Relaxed structures: P63mc ZnS(10-10) [4H polytype] on P-4m2 InGaP2(001) [zincblende (100)]

2 cells of ZnS(10-10) on 6 of InGaP2(001), with [1-210] along [010]; the film is strained by +5.0% and −3.8% in the plane and −0.9% along its normal. The learned potential PET-MAD placed the film on the substrate, for up to three pairs of terminations. DFT then relaxed up to 6 Å on each side of the interface, with the rest of the substrate held and the rest of the film rigid, and the same atoms of each slab alone.

The strained slab of P63mc ZnS(10-10) [4H polytype] alone (48 S and 48 Zn atoms), relaxed in r2SCAN+rVV10:
96
Lattice="0 7.9693 0 -11.954 -3.9847 0 0 0 32" pbc="T T F"
S -2.07 -0.454 6.683
S -2.071 3.531 6.683
Zn -0.011 3.533 7.332
Zn -0.012 7.518 7.333
Zn -2.806 1.539 7.68
Zn -2.806 5.524 7.68
S -10.885 -2.444 7.812
S -10.885 1.541 7.812
S -5.076 1.541 7.772
S -5.076 5.526 7.772
Zn -8.705 -2.445 8.363
Zn -8.705 1.539 8.363
Zn -5.396 -0.451 8.848
Zn -5.396 3.533 8.848
S -7.838 -0.453 8.925
S -7.837 3.532 8.926
S -1.989 1.541 10.028
S -1.989 5.526 10.028
Zn -11.676 -2.442 10.122
Zn -11.676 1.542 10.122
Zn -2.611 -0.451 11.114
S -10.883 -0.45 11.086
S -10.883 3.535 11.086
Zn -2.611 3.533 11.114
Zn -8.572 -0.456 11.154
S -4.916 -0.444 11.152
Zn -8.572 3.529 11.154
S -4.916 3.541 11.152
S -7.888 -2.448 12.135
S -7.888 1.537 12.135
Zn -5.581 1.551 12.168
Zn -5.581 5.536 12.168
Zn -11.557 -0.444 13.322
Zn -11.557 3.54 13.322
S -1.91 -0.456 13.353
S -1.91 3.528 13.353
Zn -8.566 -2.452 14.357
S -10.869 -2.437 14.363
S -10.869 1.548 14.363
Zn -8.566 1.533 14.357
S -4.893 1.55 14.386
Zn -2.59 1.533 14.391
S -4.893 5.535 14.386
Zn -2.59 5.518 14.391
S -7.888 -0.456 15.395
Zn -5.581 -0.441 15.427
S -7.888 3.529 15.395
Zn -5.581 3.543 15.427
Zn -11.557 -2.437 16.581
Zn -11.557 1.548 16.581
S -1.91 1.536 16.613
S -1.91 5.521 16.613
Zn -8.566 -0.459 17.616
Zn -2.59 -0.459 17.65
S -10.869 -0.445 17.622
S -4.893 -0.442 17.645
S -10.869 3.54 17.622
Zn -8.566 3.525 17.616
S -4.893 3.542 17.645
Zn -2.59 3.525 17.65
S -7.888 -2.448 18.654
S -7.888 1.537 18.654
Zn -5.581 1.551 18.686
Zn -5.581 5.536 18.686
Zn -11.557 -0.444 19.84
Zn -11.557 3.54 19.84
S -1.91 -0.456 19.872
S -1.91 3.528 19.872
Zn -2.609 1.536 20.841
Zn -2.609 5.521 20.841
S -10.889 -2.439 20.858
Zn -8.585 -2.444 20.883
S -10.889 1.546 20.858
Zn -8.585 1.541 20.883
S -4.914 1.544 20.926
S -4.914 5.528 20.926
Zn -5.699 -0.448 21.891
Zn -5.699 3.536 21.891
S -7.973 -0.451 21.975
S -7.973 3.533 21.975
S -1.86 1.541 23.063
S -1.86 5.525 23.063
Zn -11.38 -2.445 23.154
Zn -11.38 1.54 23.154
Zn -2.73 -0.452 23.623
Zn -2.73 3.533 23.623
S -11.054 -0.453 24.228
S -4.903 -0.451 24.195
S -11.054 3.532 24.228
S -4.903 3.534 24.195
Zn -8.783 -0.455 24.31
Zn -8.783 3.53 24.31
Zn -5.984 1.542 24.682
Zn -5.984 5.527 24.682
S -8.046 -2.447 25.308
S -8.046 1.538 25.308

The interface (24 Ga, 24 In, 48 P, 48 S and 48 Zn atoms), relaxed in r2SCAN+rVV10:
192
Lattice="0 7.9693 0 -11.954 -3.9847 0 0 0 56" pbc="T T F"
In -7.974 0.008 7.572
In -0.005 0.008 7.572
In -3.99 3.993 7.572
P -7.972 -2.349 7.909
P -3.988 1.636 7.909
P -7.972 2.363 7.909
P -0.003 2.363 7.909
P -0.003 5.621 7.909
P -3.988 6.348 7.909
Ga -9.966 -1.991 9.301
Ga -5.983 -1.991 9.3
Ga -9.967 1.993 9.3
Ga -5.981 1.993 9.301
Ga -1.998 1.993 9.3
Ga -1.997 5.978 9.301
P -9.947 0 10.633
P -5.991 0 10.632
P -1.978 0 10.633
P -9.975 3.985 10.632
P -5.963 3.985 10.633
P -2.006 3.985 10.632
In -7.969 0 12.179
In -3.985 0 12.179
In 0 0 12.179
In -7.969 3.985 12.179
In -3.985 3.985 12.179
In 0 3.985 12.179
P -7.969 -1.992 13.727
P -7.969 1.992 13.727
P -3.985 1.992 13.727
P 0 1.992 13.727
P -3.985 5.977 13.727
P 0 5.977 13.727
Ga -9.962 -1.992 15.034
Ga -5.977 -1.992 15.034
Ga -9.962 1.992 15.034
Ga -5.977 1.992 15.034
Ga -1.992 1.992 15.034
Ga -1.992 5.977 15.034
P -9.962 0 16.34
P -5.977 0 16.34
P -1.992 0 16.34
P -9.962 3.985 16.34
P -5.977 3.985 16.34
P -1.992 3.985 16.34
In -7.969 0 17.889
In -3.985 0 17.889
In 0 0 17.889
In -7.969 3.985 17.889
In -3.985 3.985 17.889
In 0 3.985 17.889
P -7.969 -1.992 19.437
P -7.969 1.992 19.437
P -3.985 1.992 19.437
P 0 1.992 19.437
P -3.985 5.977 19.437
P 0 5.977 19.437
Ga -9.962 -1.992 20.743
Ga -5.977 -1.992 20.743
Ga -9.962 1.992 20.743
Ga -5.977 1.992 20.743
Ga -1.992 1.992 20.743
Ga -1.992 5.977 20.743
P -9.962 0 22.05
P -5.977 0 22.05
P -1.992 0 22.05
P -9.962 3.985 22.05
P -5.977 3.985 22.05
P -1.992 3.985 22.05
In -7.969 0 23.598
In -3.985 0 23.598
In 0 0 23.598
In -7.969 3.985 23.598
In -3.985 3.985 23.598
In 0 3.985 23.598
P -11.935 -1.953 25.095
P -4.067 1.95 25.141
P -4.05 5.981 25.14
P -0.017 5.977 25.067
P -7.873 -2.003 25.218
P -7.912 2.005 25.233
Ga -9.942 -1.901 26.395
Ga -10.037 2.018 26.382
Ga -2.029 1.972 26.358
Ga -2.017 5.941 26.362
Ga -5.899 1.876 26.677
Ga -5.875 5.939 26.666
P -1.531 -0.031 27.566
P -2.436 3.957 27.593
P -10.365 4.128 27.746
P -9.784 0.136 27.753
In -7.989 3.91 27.941
P -6.031 -0.134 28.182
P -5.586 3.841 28.162
In -0.199 3.862 28.477
In -3.608 -0.154 28.781
Zn -9.638 1.168 30.048
Zn -9.892 -2.816 30.09
S -0.105 1.748 30.216
S -11.887 1.533 30.408
Zn -6.596 -0.438 30.631
Zn -6.338 3.549 30.7
S -8.756 3.262 30.896
S -8.856 -0.799 30.981
S -3.007 3.488 31.022
Zn -0.72 7.615 31.042
S -3 -0.485 31.188
Zn -0.802 3.581 31.496
S -5.937 1.504 31.838
S -5.931 5.543 31.846
Zn -3.632 1.6 32.122
Zn -3.642 5.383 32.093
Zn -9.482 -0.596 33.211
Zn -9.488 3.399 33.169
S -11.809 3.529 33.237
S -11.773 -0.482 33.511
S -8.813 -2.585 34.236
S -8.818 1.428 34.221
Zn -6.514 1.486 34.157
Zn -6.512 5.471 34.156
S -2.881 1.491 34.301
Zn -0.578 1.467 34.307
S -2.878 5.486 34.282
Zn -0.572 5.561 34.295
S -5.857 -0.512 35.269
Zn -3.55 -0.497 35.301
S -5.857 3.473 35.269
Zn -3.55 3.487 35.301
S -11.833 -2.505 36.487
Zn -9.526 -2.493 36.456
S -11.833 1.48 36.487
Zn -9.526 1.492 36.456
S -8.839 -0.501 37.497
Zn -6.536 -0.516 37.491
S -2.862 -0.498 37.52
S -8.839 3.484 37.497
Zn -6.536 3.469 37.491
S -2.862 3.486 37.52
Zn -0.559 3.469 37.525
Zn -0.559 7.454 37.525
S -5.857 1.481 38.528
S -5.857 5.465 38.528
Zn -3.55 1.495 38.56
Zn -3.55 5.479 38.56
S -11.833 -0.512 39.746
Zn -9.526 -0.5 39.715
S -11.833 3.472 39.746
Zn -9.526 3.484 39.715
Zn -6.536 1.477 40.75
Zn -6.536 5.462 40.75
S -8.839 -2.493 40.756
S -8.839 1.492 40.756
S -2.862 1.494 40.779
Zn -0.559 1.477 40.784
S -2.862 5.479 40.779
Zn -0.559 5.461 40.784
S -5.857 -0.512 41.787
Zn -3.55 -0.497 41.819
S -5.857 3.473 41.787
Zn -3.55 3.487 41.819
S -11.833 -2.505 43.005
Zn -9.526 -2.493 42.974
S -11.833 1.48 43.005
Zn -9.526 1.492 42.974
S -8.858 -0.502 43.991
Zn -6.555 -0.507 44.016
S -8.858 3.482 43.991
Zn -6.555 3.477 44.016
Zn -0.578 3.473 43.975
Zn -0.578 7.457 43.975
S -2.883 -0.505 44.06
S -2.883 3.48 44.06
Zn -3.668 1.488 45.025
Zn -3.668 5.473 45.025
S -5.942 1.485 45.109
S -5.942 5.47 45.109
S -11.784 -0.508 46.197
S -11.784 3.477 46.197
Zn -9.349 -0.509 46.288
Zn -9.349 3.476 46.288
Zn -0.699 1.484 46.757
Zn -0.699 5.469 46.757
S -2.872 1.486 47.329
S -2.872 5.47 47.329
S -9.023 -2.501 47.362
S -9.023 1.483 47.362
Zn -6.752 1.481 47.444
Zn -6.752 5.466 47.444
Zn -3.953 -0.506 47.816
Zn -3.953 3.478 47.816
S -6.015 -0.511 48.442
S -6.015 3.474 48.442
